Relaxed structures: amorphous SiO2/HfO2 with an oxide layer of 75% Sr and 25% U

Each slab has the added oxide between SiO2 below and HfO2 above. Learned potentials melted, quenched and relaxed it. DFT then relaxed only its middle, for up to 12 steps.

A slab (Hf24O108Si24Sr6U2), relaxed in r2SCAN:
164
Lattice="10.5 0 0 0 10.5 0 0 0 30" pbc="T T F"
O 0.076 7.246 5.386
O 2.615 6.814 5.562
O 7.717 6.801 5.915
O 3.907 4.44 5.966
O 1.752 9.341 6.028
O 5.443 2.107 6.053
O 6.523 4.466 6.103
Si 1.427 7.761 6.137
O 3.986 0.092 6.212
O 5.176 6.732 6.204
Si 9.23 7.217 6.315
Si 3.738 6.014 6.394
O 6.92 10.473 6.398
Si 5.208 3.607 6.529
O 9.103 8.836 6.501
Si 5.449 0.635 6.732
Si 6.545 5.991 6.671
Si 2.524 10.424 6.959
O 1.488 1.186 7.185
Si 8.323 10.082 7.168
O 9.348 0.839 7.37
O 10.342 3.313 7.399
O 9.539 5.99 7.359
O 1.266 7.563 7.754
Si 0.108 1.765 7.88
O 3.376 6.123 7.979
O 5.057 3.62 8.146
Si 10.142 4.735 8.18
O 6.45 5.825 8.322
O 5.37 0.556 8.351
O 2.964 9.984 8.478
O 7.96 9.428 8.595
O 1.083 5.178 8.79
Si 2.001 6.512 8.75
Si 5.653 4.68 9.209
O 9.05 4.479 9.274
Si 4.172 0.146 9.357
O 0.054 1.61 9.514
O 2.598 7.133 10.126
O 3.571 1.386 10.18
O 6.752 4.044 10.249
O 4.483 5.208 10.173
Si 8.153 9.371 10.178
O 4.524 9.507 10.432
O 8.416 0.407 10.617
O 9.3 8.285 10.589
Si 8.303 4.289 10.663
Si 9.644 1.484 10.895
O 6.902 8.81 11.047
Si 3.672 6.257 11.061
O 9.068 2.977 11.293
O 8.472 5.684 11.503
O 0.417 6.723 11.612
Si 5.383 8.756 11.555
Si 3.362 1.899 11.735
O 4.746 7.289 11.72
Si 9.328 7.071 11.781
Sr 1.306 9.259 11.845
O 2.074 2.721 11.996
O 2.758 5.544 12.144
O 10.365 0.788 12.152
O 4.818 2.466 12.172
O 3.212 0.426 12.637
Si 1.428 6.208 12.856
O 5.345 9.464 13.023
O 7.308 2 13.135
O 8.987 7.765 13.171
Si 5.838 2.413 13.455
O 1.921 7.618 13.488
Sr 8.192 10.382 13.616
Sr 0.462 2.756 13.706
O 0.567 5.196 13.722
Si 4.291 10.496 13.787
O 5.614 3.784 14.296
O 5.157 1.2 14.396
O 3.22 4.94 14.934
O 3.602 9.816 15.059
Sr 9.439 6.21 15.18
Si 4.717 4.52 15.393
Sr 3.434 7.418 15.408
O 9.245 1.318 15.564
O 8.171 4.127 15.7
O 2.262 1.907 15.937
O 5.436 5.877 15.911
O 7.667 9.712 15.896
O 0.242 3.688 16.141
O 0.664 10.064 16.066
O 1.477 6.317 16.549
Hf 2.012 4.364 16.551
O 4.248 3.576 16.677
U 2.458 0.246 16.82
O 9.601 7.971 16.838
O 6.728 1.712 16.939
U 8.853 2.825 16.871
Hf 9.367 10.03 17.006
O 5.374 8.339 17.107
Hf 6.2 10.12 17.13
O 2.566 8.921 17.532
Hf 0.785 7.745 17.836
Hf 5.758 6.533 17.851
Hf 5.428 2.678 18.043
O 4.531 0.662 18.099
O 6.289 4.472 18.096
O 9.503 1.301 18.167
O 9.059 4.173 18.458
O 2.028 4.287 18.512
O 7.415 10.023 18.64
O 2.013 1.026 18.694
O 4.048 6.222 18.702
O 10.497 9.465 18.768
O 0.261 6.568 19.244
O 7.234 6.586 19.215
O 6.942 2.51 19.648
O 4.064 2.789 19.696
Hf 0.27 4.529 19.773
Hf 7.313 4.67 19.899
Hf 0.296 0.696 20.033
Hf 3.61 4.797 19.997
O 0.261 2.608 20.124
Hf 3.627 0.891 20.168
Hf 7.239 0.708 20.325
Sr 9.055 7.675 20.55
O 5.402 0.041 20.736
O 5.503 4.871 20.799
O 9.048 5.053 20.848
O 9.008 10.421 20.837
O 1.911 4.993 20.908
O 2.009 10.444 20.869
O 0.227 1.173 22.491
O 3.717 1.173 22.491
O 7.224 1.168 22.488
O 0.23 6.42 22.472
O 3.713 6.421 22.473
O 7.223 6.415 22.47
O 0.225 3.891 22.684
O 3.725 3.892 22.684
O 7.225 3.886 22.674
O 0.228 9.145 22.674
O 3.723 9.145 22.674
O 7.225 9.141 22.667
Hf 1.975 5.008 22.962
Hf 5.476 5.003 22.958
Hf 8.975 5.002 22.957
Hf 1.975 10.264 22.971
Hf 5.475 10.258 22.966
Hf 8.977 10.258 22.967
Hf 0.225 2.421 24.078
Hf 3.725 2.422 24.077
Hf 7.225 2.419 24.074
Hf 0.227 7.668 24.058
Hf 3.723 7.67 24.059
Hf 7.226 7.667 24.053
O 5.475 1.123 24.444
O 8.975 1.121 24.446
O 1.974 6.376 24.437
O 5.473 6.374 24.424
O 8.976 6.371 24.425
O 1.974 1.126 24.453
O 1.975 3.571 24.497
O 5.478 3.568 24.496
O 8.972 3.566 24.495
O 1.975 8.818 24.49
O 5.477 8.814 24.485
O 8.974 8.811 24.483

A slab (Hf24O108Si24Sr6U2), relaxed in r2SCAN:
164
Lattice="10.5 0 0 0 10.5 0 0 0 30" pbc="T T F"
O 3.287 2.171 5.517
O 3.533 9.895 5.461
O 1.272 0.677 5.55
O 3.229 7.18 5.811
O 9.991 2.781 5.904
O 2.45 4.68 6.028
Si 2.821 0.724 6.064
O 5.011 3.895 6.205
O 9.232 0.253 6.253
Si 0.002 1.269 6.311
O 7.404 2.807 6.36
Si 3.462 3.5 6.424
Si 3.416 8.642 6.492
Si 2.376 6.126 6.722
Si 8.826 3.444 6.832
O 8.62 5.064 6.931
O 0.836 6.633 6.884
Si 6.089 3.212 7.208
O 1.993 8.897 7.288
O 4.726 8.61 7.425
O 7.237 9.408 7.379
O 6.768 6.92 7.624
Si 8.752 9.887 7.553
O 3.221 0.674 7.67
O 9.786 8.64 7.725
Si 0.744 7.982 7.814
O 0.48 1.343 7.871
O 5.498 1.942 8.03
O 3.233 3.182 8.023
Si 7.53 5.58 8.047
Si 6.188 8.374 8.043
O 3.021 6.167 8.237
O 6.457 4.384 8.259
O 9.069 2.975 8.374
Si 3.953 1.817 8.572
O 8.807 0.345 8.872
Si 9.789 1.639 8.931
O 1.098 7.576 9.365
O 8.155 5.759 9.57
O 6.071 8.511 9.642
Si 2.457 6.616 9.714
O 3.847 1.84 10.171
O 3.612 7.626 10.249
O 10.489 1.829 10.336
Si 4.857 8.504 10.726
O 2.008 5.59 10.815
O 7.774 3.497 10.957
Si 7.712 5.111 11.006
O 4.325 9.988 10.98
O 6.214 1.329 11.267
Si 4.626 1.013 11.379
O 6.184 5.546 11.4
Si 10.37 1.247 11.859
Sr 0.245 7.847 11.892
Si 7.352 2.26 11.96
O 0.395 10.25 12.049
O 5.457 7.976 12.126
O 8.75 1.431 12.193
Sr 2.656 3.681 12.211
O 8.695 5.702 12.2
Si 5.64 6.455 12.639
O 3.94 1.442 12.746
O 0.714 2.291 12.764
O 4.144 5.898 13.026
O 6.906 2.855 13.372
O 2.14 7.882 13.457
Si 8.408 6.373 13.759
O 6.757 6.48 13.806
O 9.267 7.722 13.848
Sr 2.031 0.058 13.906
Si 3.01 6.656 13.997
Sr 9.26 3.181 14.086
O 1.897 5.412 14.312
O 7.389 0.081 14.45
O 3.24 3.251 14.847
Sr 5.263 1.915 14.874
O 8.946 5.384 14.901
O 10.273 0.806 15.079
O 3.948 7.103 15.256
O 4.229 10.063 15.321
Si 2.093 4.149 15.452
O 0.648 3.29 15.646
Sr 0.13 6.856 16.028
U 8.29 10.295 16.008
Si 0.384 1.741 16.288
O 7.065 1.382 16.646
U 4.261 8.683 16.629
O 2.276 8.674 16.725
O 1.856 1.325 16.778
O 2.187 5.067 16.773
O 9.135 8.738 16.811
O 6.422 9.039 16.938
O 9.62 1.54 17.309
O 3.847 7.372 18.302
O 6.34 3.494 18.447
O 3.677 10.225 18.445
Hf 7.715 1.887 18.512
O 6.345 6.69 18.486
O 8.893 6.659 18.483
O 1.044 3.247 18.571
O 3.533 3.242 18.589
O 8.845 3.596 18.59
O 1.161 6.814 18.572
Hf 7.622 8.332 18.579
O 0.969 10.243 18.649
O 8.287 10.325 18.617
Hf 2.162 1.519 18.797
Hf 2.17 4.904 18.772
Hf 2.101 8.592 18.937
Hf 7.485 5.094 19.02
O 6.027 1.414 19.763
O 6.025 8.73 19.907
Hf 4.942 3.269 19.957
Hf 4.929 6.867 20.009
Hf 9.984 10.327 20.034
Hf 10.169 3.286 20.099
Hf 10.179 6.785 20.093
Hf 4.84 10.343 20.103
O 0.744 1.517 20.326
O 0.762 5.032 20.313
O 3.51 5.262 20.313
O 8.73 1.64 20.442
O 6.001 5.071 20.409
O 8.695 8.493 20.419
O 0.682 8.556 20.412
O 3.518 1.517 20.496
O 3.475 8.566 20.531
O 8.736 5.136 20.607
O 4.62 3.335 22.16
O 9.873 3.329 22.176
O 4.621 6.836 22.156
O 9.872 6.831 22.177
O 4.619 10.337 22.16
O 9.871 10.328 22.174
O 2.095 3.335 22.358
O 7.346 3.337 22.365
O 2.092 6.834 22.354
O 7.348 6.839 22.365
O 2.092 10.332 22.355
O 7.344 10.341 22.366
Hf 3.212 1.584 22.641
Hf 3.211 5.087 22.64
Hf 3.21 8.584 22.638
Hf 8.463 1.587 22.66
Hf 8.463 5.087 22.661
Hf 8.462 8.59 22.659
Hf 5.873 3.338 23.748
Hf 5.873 6.839 23.745
Hf 5.871 10.34 23.748
Hf 0.632 3.331 23.755
Hf 0.63 6.832 23.755
Hf 0.63 10.33 23.754
O 4.581 1.591 24.116
O 9.84 1.581 24.129
O 4.58 5.092 24.115
O 9.835 5.08 24.134
O 4.58 8.589 24.112
O 9.835 8.588 24.133
O 1.782 1.581 24.173
O 7.023 1.591 24.183
O 1.778 5.086 24.173
O 7.02 5.089 24.178
O 1.779 8.579 24.173
O 7.02 8.591 24.179

A slab (Hf24O108Si24Sr6U2), relaxed in r2SCAN:
164
Lattice="10.5 0 0 0 10.5 0 0 0 29" pbc="T T F"
O 6.418 1.572 5.046
O 4.098 6.416 5.048
O 6.151 4.342 5.072
O 1.29 6.825 5.092
O 8.534 3.008 5.219
O 9.166 7.465 5.192
O 7.341 9.453 5.353
O 0.769 2.7 5.618
Si 6.956 3.012 5.616
O 6.619 6.899 5.624
O 4.811 10.078 5.612
O 10.021 4.987 5.681
Si 5.498 5.743 5.68
Si 6.309 0.128 5.806
Si 10.364 6.546 5.822
Si 2.75 7.057 5.787
Si 7.791 7.989 5.906
Si 9.867 3.431 6.027
O 2.774 8.665 6.017
O 2.642 0.963 6.076
Si 3.431 10.082 6.44
Si 2.055 2.389 6.574
O 3.116 3.634 6.595
O 6.863 2.955 7.249
O 5.06 5.32 7.186
O 2.64 6.227 7.18
O 6.517 0.387 7.391
O 10.346 6.828 7.433
Si 3.524 4.917 7.539
O 8.091 8.083 7.514
O 9.66 3.035 7.602
O 3.594 10.123 8.047
O 1.585 2.335 8.133
Si 6.589 1.735 8.276
Si 9.029 7.041 8.353
O 8.13 5.674 8.527
Si 0.115 2.647 8.847
O 5.174 2.131 8.982
O 3.279 4.628 9.081
O 7.66 1.394 9.493
Si 3.315 9.938 9.626
O 10.105 3.964 9.716
O 10.384 1.333 9.767
Si 8.603 4.716 9.807
O 9.353 7.588 9.787
O 7.3 3.764 9.95
O 3.952 8.508 9.989
O 1.742 10.012 9.954
Si 4.749 2.015 10.536
O 3.983 0.585 10.625
Si 3.52 4.811 10.655
Si 0.558 0.243 10.792
Si 7.517 2.393 10.801
O 4.41 6.11 10.961
O 4.012 3.322 11.11
O 10.046 9.497 11.238
O 8.729 5.319 11.328
Si 4.497 7.698 11.287
Si 9.701 7.893 11.305
O 2.155 5.017 11.448
O 6.106 1.892 11.464
O 6.066 8.085 11.504
O 0.466 7.003 11.738
O 8.607 2.778 11.932
O 0.841 0.882 12.217
O 8.533 7.82 12.426
Si 1.133 5.715 12.464
Si 9.013 4.263 12.601
O 3.674 8.305 12.557
O 0.152 4.449 12.774
Si 6.915 7.358 12.761
O 6.521 5.873 12.978
O 8.09 0.361 13.096
Sr 5.629 10.386 13.062
U 9.709 10.153 13.702
O 1.755 6.249 13.845
O 4.149 1.567 13.91
Sr 1.835 2.478 13.881
O 6.575 8.331 13.999
O 8.509 4.434 14.088
O 0.708 8.865 14.111
Hf 2.681 8.252 14.311
O 3.726 4.232 14.721
O 0.019 1.004 14.813
Sr 6.222 4.477 14.98
O 4.029 6.946 15.142
O 8.819 9.214 15.404
O 3.067 9.785 15.356
Sr 9.627 6.065 15.593
O 5.868 10.367 15.644
Hf 4.261 1.15 15.768
O 1.248 4.238 15.802
U 2.918 5.465 15.879
Hf 6.958 8.781 15.933
O 7.154 6.556 16.209
O 2.379 1.873 16.38
O 1.693 7.038 16.423
O 5.385 2.502 16.59
Sr 0.973 10.175 16.797
Hf 1.325 3.07 17.57
O 4.856 5.373 17.628
O 10.359 1.764 17.716
O 5.053 8.271 17.673
O 10.173 5.19 17.881
O 7.524 8.539 17.908
Hf 6.335 6.753 18.05
O 10.352 8.325 18.024
O 2.298 4.883 18.165
Hf 1.028 6.715 18.452
O 2.626 9.836 18.678
Sr 6.081 1.806 18.769
O 2.591 2.358 19.01
O 8.112 3.14 19.157
O 7.889 6.478 19.338
Hf 8.886 8.471 19.346
Hf 4.06 8.609 19.338
Hf 3.965 5.117 19.445
O 8.351 10.454 19.442
Hf 9.47 1.572 19.487
Hf 9.091 4.829 19.546
O 2.709 7.036 19.454
O 5.209 6.789 19.939
Hf 2.594 0.809 20.044
O 0.057 3.394 20.036
O 5.077 3.591 20.017
O 4.746 10.444 20.017
O 0.526 0.232 20.059
O 10.34 6.779 20.063
O 3.935 1.639 21.643
O 9.185 1.638 21.646
O 3.935 5.141 21.644
O 9.185 5.139 21.646
O 3.936 8.638 21.643
O 9.186 8.637 21.645
O 1.213 1.636 21.846
O 6.464 1.638 21.841
O 1.213 5.135 21.844
O 6.464 5.137 21.84
O 1.214 8.636 21.843
O 6.463 8.638 21.84
Hf 0.101 3.385 22.132
Hf 5.352 3.388 22.127
Hf 0.101 6.885 22.131
Hf 5.351 6.888 22.126
Hf 0.102 10.384 22.131
Hf 5.353 10.389 22.128
Hf 2.689 1.635 23.231
Hf 7.938 1.636 23.231
Hf 2.689 5.135 23.231
Hf 7.938 5.137 23.231
Hf 2.69 8.634 23.23
Hf 7.937 8.637 23.23
O 3.984 3.387 23.599
O 9.234 3.388 23.605
O 3.985 6.888 23.602
O 9.234 6.888 23.605
O 3.986 10.387 23.6
O 9.235 10.386 23.603
O 1.543 3.385 23.659
O 6.793 3.388 23.654
O 1.545 6.885 23.655
O 6.793 6.888 23.652
O 1.544 10.384 23.656
O 6.793 10.388 23.653

A slab (Hf24O108Si24Sr6U2), relaxed in r2SCAN:
164
Lattice="10.5 0 0 0 10.5 0 0 0 29" pbc="T T F"
O 2.559 4.74 5.006
O 4.433 6.752 5.02
O 5.259 4.156 5.076
O 10.474 4.151 5.343
Si 4.066 5.213 5.454
O 2.59 8.597 5.453
O 5.133 9.379 5.516
O 5.955 1.586 5.561
O 10.284 9.016 5.731
O 7.864 3.404 5.754
Si 6.244 3.152 5.94
Si 4.122 8.143 5.859
Si 1.242 4.993 5.958
O 0.971 6.608 5.989
O 7.634 10.082 6.017
Si 6.064 0.06 6.174
Si 1.165 8.214 6.16
Si 9.262 3.897 6.418
Si 8.955 9.348 6.656
O 3.843 5.244 7.053
O 9.126 5.378 7.06
O 8.441 7.936 7.23
O 5.896 3.523 7.486
O 1.379 4.453 7.509
O 4.256 7.725 7.457
O 9.848 2.943 7.632
O 5.434 0.229 7.674
O 1.408 8.662 7.693
O 6.817 6.023 7.834
Si 8.358 6.497 7.91
O 9.446 10.3 7.87
Si 3.867 6.323 8.247
Si 6.134 4.733 8.547
Si 0.545 3.571 8.607
O 2.624 6.801 9.173
Si 1.662 8.134 9.218
Si 5.821 10.22 9.163
Si 8.774 0.275 9.287
O 7.217 0.53 9.255
O 4.851 5.446 9.265
O 1.66 2.716 9.403
O 7.345 4.01 9.504
O 8.661 6.741 9.454
O 5.816 8.726 9.63
O 10.061 4.26 9.729
O 9.22 1.768 9.837
Si 8.729 3.349 10.106
O 0.403 7.564 10.081
O 2.187 9.357 10.141
O 8.955 9.416 10.174
O 4.891 0.504 10.292
Si 9.325 7.866 10.403
Si 2.236 2.601 10.941
O 3.884 2.756 10.992
Si 4.989 1.654 11.414
O 1.91 1.101 11.517
Si 1.764 9.973 11.63
O 6.52 2.152 11.664
O 8.707 3.443 11.751
Sr 4.918 8.846 11.822
O 8.953 7.313 11.871
O 1.584 3.626 11.96
O 0.205 9.671 12.014
Sr 0.452 5.664 12.449
O 8.748 0.898 12.606
Si 7.898 2.27 12.556
O 2.728 9.352 12.718
O 4.691 0.916 12.849
O 6.502 7.653 13.184
Si 9.738 10.23 13.243
Si 8.114 7.562 13.325
O 8.776 9.018 13.742
O 2.388 6.544 13.917
O 4.883 3.447 14.046
Sr 1.469 2.382 14.087
O 7.521 2.72 14.058
O 8.549 6.306 14.208
O 0.253 0.301 14.333
U 5.48 1.798 14.651
O 0.523 4.596 14.727
Sr 4.954 6.352 14.689
Sr 2.114 9.23 15.099
O 6.737 0.324 15.391
O 4.47 9.839 15.391
Sr 8.78 4.401 15.546
O 3.417 1.815 15.615
Hf 1.704 5.903 15.59
Si 5.801 9.731 16.243
O 0.102 2.466 16.308
O 3.317 4.709 16.348
O 3.354 7.324 16.259
O 0.494 7.403 16.307
O 6.338 8.229 16.546
O 5.833 2.697 16.574
Hf 3.659 2.988 17.132
O 5.725 0.083 17.722
O 1.241 0.26 17.774
O 8.547 3.192 17.832
O 5.443 5.735 17.946
O 8.659 5.919 17.944
U 10.439 1.851 18.05
O 1.496 5.7 17.954
O 8.696 8.409 17.996
O 8.57 0.694 18.052
Hf 3.49 6.79 18.063
Hf 10.44 7.275 18.2
Hf 6.879 1.979 18.269
Hf 6.956 7.308 18.278
O 2.009 2.964 18.375
O 2.051 8.106 18.712
O 4.812 2.849 18.839
O 4.792 8.101 18.847
Hf 8.677 4.583 19.476
Hf 1.611 9.838 19.531
Hf 8.666 9.764 19.513
Hf 1.515 4.553 19.565
Hf 5.384 4.593 19.617
Hf 5.25 9.861 19.59
O 10.338 3.384 19.653
O 7.042 3.392 19.767
O 6.988 8.662 19.803
O 10.39 8.71 19.762
O 3.436 5.461 19.898
O 3.432 0.22 19.99
O 6.855 0.712 20.014
O 10.446 0.745 19.965
O 6.998 5.931 20.036
O 10.414 5.903 20
O 1.684 4.702 21.69
O 5.186 4.702 21.69
O 8.687 4.702 21.689
O 1.686 9.951 21.692
O 5.184 9.951 21.691
O 8.688 9.951 21.692
O 1.686 1.976 21.884
O 5.186 1.977 21.886
O 8.683 1.977 21.884
O 1.685 7.228 21.882
O 5.186 7.228 21.885
O 8.685 7.228 21.884
Hf 3.435 0.862 22.174
Hf 6.934 0.863 22.175
Hf 10.434 0.862 22.173
Hf 3.435 6.113 22.172
Hf 6.935 6.113 22.173
Hf 10.434 6.112 22.172
Hf 1.686 3.448 23.273
Hf 5.186 3.449 23.273
Hf 8.685 3.449 23.273
Hf 1.686 8.698 23.274
Hf 5.186 8.698 23.275
Hf 8.687 8.698 23.275
O 3.434 4.742 23.646
O 6.937 4.742 23.646
O 10.434 4.743 23.646
O 3.435 9.992 23.65
O 6.935 9.991 23.649
O 10.436 9.993 23.649
O 3.435 2.301 23.699
O 6.935 2.3 23.702
O 10.435 2.301 23.696
O 6.936 7.55 23.7
O 3.434 7.55 23.698
O 10.436 7.55 23.698

A slab (Hf24O108Si24Sr6U2), relaxed in r2SCAN:
164
Lattice="10.5 0 0 0 10.5 0 0 0 29" pbc="T T F"
O 8.712 0.802 5.056
O 3.571 0.845 5.223
O 0.924 1.578 5.17
O 3.072 6.178 5.211
O 9.361 3.34 5.298
O 2.744 3.464 5.311
O 8.337 8.736 5.497
O 6.132 10.405 5.454
Si 9.87 1.815 5.635
O 0.664 5.128 5.619
Si 2.43 1.911 5.739
O 8.807 6.131 5.707
O 4.128 8.732 5.681
Si 7.721 10.218 5.799
Si 2.249 4.91 5.86
Si 9.651 4.77 6.041
Si 4.583 10.281 5.98
Si 3.612 7.319 6.268
Si 8.448 7.494 6.537
O 4.711 6.505 7.146
O 9.931 1.533 7.239
O 7.008 7.413 7.231
O 2.352 7.602 7.277
O 2.51 1.845 7.367
O 7.852 10.403 7.412
O 2.392 4.998 7.485
O 4.439 0.126 7.583
O 9.295 4.494 7.614
O 9.434 7.773 7.815
O 7.606 2.42 7.908
O 6.715 4.896 7.995
Si 6.062 6.389 8.006
Si 8.604 1.15 8.092
Si 2.115 6.365 8.316
Si 3.667 1.329 8.385
Si 7.96 3.932 8.366
O 4.771 2.489 8.761
O 0.697 6.502 9.052
Si 10.088 7.642 9.276
O 3.148 6.481 9.537
O 5.963 7.008 9.509
O 3.074 0.478 9.623
O 8.929 0.73 9.597
O 0.137 9.13 9.652
O 8.282 3.911 9.945
Si 4.529 3.019 10.318
O 4.649 4.619 10.494
O 9.163 7.154 10.516
Si 10.076 10.405 10.481
O 0.748 1.033 10.676
O 2.922 2.717 10.711
Si 2.356 1.169 10.893
Si 3.631 5.812 10.905
Si 5.777 7.753 10.941
O 5.546 9.311 11.094
O 0.025 4.364 11.34
Sr 7.148 0.699 11.413
O 5.409 2.287 11.412
Si 8.941 3.934 11.45
O 4.48 6.978 11.67
O 2.442 5.3 11.84
O 9.328 10.121 11.84
Si 8.522 6.856 11.978
O 6.986 7.364 11.964
O 8.705 2.567 12.22
O 8.288 5.249 12.212
O 2.699 0.635 12.35
Si 1.135 4.591 12.508
O 1.268 8.555 12.754
Sr 3.85 9.096 13.051
Sr 0.077 1.206 13.252
Sr 3.792 2.68 13.278
O 1.425 3.232 13.29
O 9.18 7.49 13.32
O 0.617 5.601 13.69
O 4.358 4.767 14.268
U 0.66 7.749 14.288
Sr 6.418 5.943 14.351
O 2.637 7.63 14.768
O 5.577 8.2 14.803
O 8.783 4.691 15.181
O 10.469 10.015 15.31
O 10.417 2.13 15.555
O 3.708 10.113 15.614
O 3.642 2.298 15.693
U 10.463 4.34 15.765
O 0.177 6.814 15.93
Hf 4.039 4.296 16.105
O 1.793 4.351 16.153
Hf 4.134 8.082 16.153
Sr 8.232 9.31 16.345
Si 0.218 0.747 16.396
O 5.98 3.841 16.371
Si 3.318 0.913 16.47
O 5.03 6.244 16.623
O 6.629 0.715 16.761
O 1.748 0.831 16.918
Hf 7 2.61 17.488
O 8.805 3.287 17.535
O 9.667 0.611 17.617
O 2.477 7.729 17.574
O 4.082 0.99 17.933
O 10.406 5.071 17.873
O 9.882 8.2 18.045
O 4.819 8.636 17.985
O 3.933 4.553 18.165
Hf 0.777 6.842 18.209
Hf 5.747 5.681 18.483
Hf 5.851 10.351 18.492
O 7.4 9.168 18.608
O 7.631 6.413 18.772
O 6.82 4.038 19.022
O 7.13 1.358 19.222
Hf 8.835 4.627 19.264
O 1.795 2.663 19.439
Hf 9.058 1.109 19.533
Hf 3.359 8.176 19.485
Hf 8.693 8.064 19.605
O 2.183 9.762 19.617
Hf 2.987 1.098 19.728
O 2.122 6.339 19.678
Hf 2.86 4.274 19.777
O 9.89 6.363 20.036
O 4.804 6.501 20.001
O 9.665 2.924 20.095
O 4.694 10.004 20.136
O 4.274 2.818 20.172
O 9.679 9.848 20.172
O 3.382 1.125 21.745
O 8.634 1.119 21.743
O 3.383 4.612 21.736
O 8.637 4.63 21.735
O 3.388 8.101 21.742
O 8.64 8.13 21.734
O 0.661 1.121 21.95
O 5.907 1.122 21.939
O 0.659 4.623 21.937
O 5.911 4.621 21.923
O 0.667 8.124 21.934
O 5.913 8.118 21.925
Hf 4.791 2.873 22.226
Hf 10.048 2.873 22.228
Hf 4.792 6.368 22.22
Hf 10.047 6.376 22.221
Hf 4.799 9.867 22.223
Hf 10.047 9.871 22.233
Hf 2.132 1.119 23.333
Hf 7.379 1.123 23.324
Hf 2.131 4.619 23.325
Hf 7.376 4.625 23.316
Hf 2.131 8.115 23.327
Hf 7.381 8.121 23.316
O 3.421 2.872 23.702
O 6.229 2.878 23.749
O 8.667 2.879 23.69
O 3.421 6.359 23.696
O 6.226 6.372 23.745
O 8.668 6.38 23.687
O 3.423 9.863 23.69
O 6.232 9.869 23.747
O 8.671 9.872 23.699
O 0.981 2.874 23.758
O 0.978 6.374 23.754
O 0.983 9.866 23.763

A slab (Hf24O108Si24Sr6U2), relaxed in r2SCAN:
164
Lattice="10.5 0 0 0 10.5 0 0 0 30" pbc="T T F"
O 4.519 5.859 5.481
O 6.736 7.377 5.62
O 4.384 8.617 5.582
O 4.951 3.143 5.815
O 5.227 0.574 6.017
O 8.844 5.83 5.958
Si 5.155 7.275 6.004
O 8.979 3.137 6.157
O 2.621 10.382 6.27
O 0.638 4.596 6.414
Si 4.517 4.554 6.472
Si 4.161 9.939 6.489
Si 8.043 7.101 6.555
O 9.036 8.365 6.617
O 8.569 0.456 6.663
O 1.422 2.11 6.725
Si 9.541 4.578 6.674
Si 5.426 1.963 6.832
Si 8.461 1.982 7.179
O 3.075 4.313 7.165
Si 1.598 0.597 7.305
Si 1.624 3.633 7.279
O 6.899 2.22 7.398
Si 9.264 9.726 7.453
O 0.322 10.137 7.498
O 5.689 4.797 7.579
O 5.017 7.252 7.63
O 7.51 6.721 8.052
O 4.37 9.854 8.129
O 4.508 1.939 8.186
O 9.303 4.631 8.307
Si 6.006 6.187 8.351
O 9.339 2.092 8.56
O 2.257 0.732 8.784
O 1.1 3.578 8.832
O 8.564 9.489 8.921
Si 3.866 0.668 8.97
Si 10.008 3.449 9.192
O 5.605 6.003 9.883
O 6.663 9.247 10.53
Si 8.251 9.561 10.502
O 4.065 0.74 10.572
O 9.86 3.568 10.764
O 7.528 4.651 10.978
O 8.802 0.389 11.184
O 9.108 8.332 11.217
Si 6.247 5.597 11.316
Sr 0.592 10.07 11.252
Si 8.942 4.492 11.731
O 6.826 6.977 11.932
Si 6.241 8.486 11.902
O 9.666 5.891 12.011
O 4.633 8.445 12.018
Si 3.725 1.243 12.117
O 4.031 2.773 12.337
O 5.282 4.919 12.35
O 2.132 1 12.407
Si 9.477 7.412 12.56
O 0.491 8.007 12.819
O 4.531 0.253 13.136
Sr 7.26 1.261 13.068
O 8.677 3.648 13.076
O 6.946 9.327 13.082
Si 4.736 3.824 13.471
Si 4.229 9.137 13.453
O 0.288 2.297 13.578
O 2.669 8.896 13.621
Si 1.422 1.207 13.944
O 8.687 7.489 13.929
O 5.901 2.904 14.096
O 0.6 10.274 14.052
Si 1.165 8.69 14.186
Si 9.54 3.038 14.319
O 3.862 4.586 14.538
O 5.019 8.461 14.644
O 2.587 1.639 14.953
Hf 7.109 8.382 15.02
O 8.573 1.99 15.106
O 10.032 4.034 15.454
O 0.98 7.997 15.577
O 6.659 6.675 15.78
Sr 4.255 6.45 16.048
O 6.634 10.112 16.256
Sr 8.97 6.101 16.435
O 0.517 1.303 16.499
Sr 6.035 2.384 16.456
O 8.574 8.58 16.502
Hf 2.215 2.35 16.845
O 3.652 9.338 16.853
Hf 9.53 2.548 17.032
O 7.921 3.898 17.312
O 3.748 3.572 17.402
Sr 0.435 9.485 17.415
O 0.845 3.596 17.663
O 8.73 0.783 17.834
U 7.535 9.618 18.029
O 5.512 0.53 18.435
O 2.566 1.138 18.414
O 5.852 8.449 18.613
U 3.943 9.672 18.642
O 4.162 6.264 18.725
O 5.897 2.992 18.876
O 0.389 6.34 18.906
O 7.644 6.291 18.894
O 2.228 8.619 18.914
O 9.098 8.801 19.002
O 9.372 2.856 19.095
Hf 4.181 4.304 19.239
Hf 7.58 4.264 19.295
Hf 0.443 4.374 19.474
O 2.329 4.938 20.026
O 7.448 0.285 20.145
Hf 5.821 6.989 20.139
O 0.414 0.347 20.157
Hf 2.209 7.007 20.171
Hf 9.236 7.062 20.23
Hf 5.775 1.55 20.291
O 5.844 5.015 20.252
Hf 9.166 1.303 20.378
O 9.243 5.017 20.353
O 3.947 0.14 20.462
Hf 2.114 1.303 20.464
O 3.934 2.737 20.711
O 0.751 2.822 20.846
O 4.026 7.886 20.774
O 7.495 2.736 20.878
O 0.529 7.866 20.911
O 7.474 7.908 20.901
O 2.268 1.527 22.5
O 5.76 1.524 22.501
O 9.255 1.524 22.502
O 2.264 6.783 22.475
O 5.758 6.778 22.479
O 9.256 6.779 22.476
O 2.265 4.053 22.685
O 5.76 4.051 22.695
O 9.261 4.05 22.69
O 2.267 9.31 22.673
O 5.769 9.308 22.676
O 9.265 9.308 22.674
Hf 0.513 2.938 22.982
Hf 4.012 2.935 22.987
Hf 7.51 2.937 22.988
Hf 0.515 8.193 22.953
Hf 4.016 8.191 22.955
Hf 7.515 8.19 22.957
Hf 2.268 0.269 24.077
Hf 5.767 0.269 24.08
Hf 9.265 0.269 24.079
Hf 2.264 5.531 24.064
Hf 5.76 5.531 24.071
Hf 9.262 5.531 24.066
O 0.511 6.823 24.425
O 4.01 6.823 24.432
O 7.509 6.823 24.433
O 0.514 1.564 24.452
O 4.014 1.563 24.461
O 7.509 1.565 24.462
O 0.514 4.383 24.5
O 4.009 4.381 24.507
O 7.512 4.383 24.505
O 0.516 9.621 24.491
O 4.018 9.619 24.491
O 7.519 9.62 24.496
